Relaxed structures from a DFT study of the aqueous cleavage of the Ge-H bond of GeH(GeH3)2-H (a cluster model of germanium) by F⁻; no further explicit waters

They can include metastable forms and fragments. Learned potentials proposed many of the starting structures.

The reactants' complex (1 F, 3 Ge and 8 H atoms, charge -1, singlet), relaxed in B3LYP-D4 in a continuum of water:
12
pbc="F F F"
Ge -0.237 -1.883 -0.702
Ge -0.41 -0.363 1.192
Ge 0.314 1.893 0.631
H 0.449 -0.901 2.36
F 0.925 1.054 -3.306
H -0.661 -3.314 -0.302
H 1.213 -1.941 -1.222
H -1.15 -1.418 -1.855
H -1.874 -0.323 1.688
H -0.558 2.478 -0.498
H 1.783 1.889 0.159
H 0.206 2.827 1.856

The products' complex (1 F, 3 Ge and 8 H atoms, charge -1, singlet), relaxed in B3LYP-D4 in a continuum of water:
12
pbc="F F F"
Ge -0.213 0.65 -2.021
Ge 0.66 0.706 0.26
Ge 0.399 -1.282 1.657
H -2.561 -0.214 0.316
F -0.267 2.028 1.116
H 0.92 0.987 -3.018
H -1.334 1.693 -2.177
H -0.756 -0.752 -2.345
H 2.09 1.3 0.332
H -0.219 -2.428 0.838
H -0.501 -0.955 2.861
H 1.782 -1.733 2.18
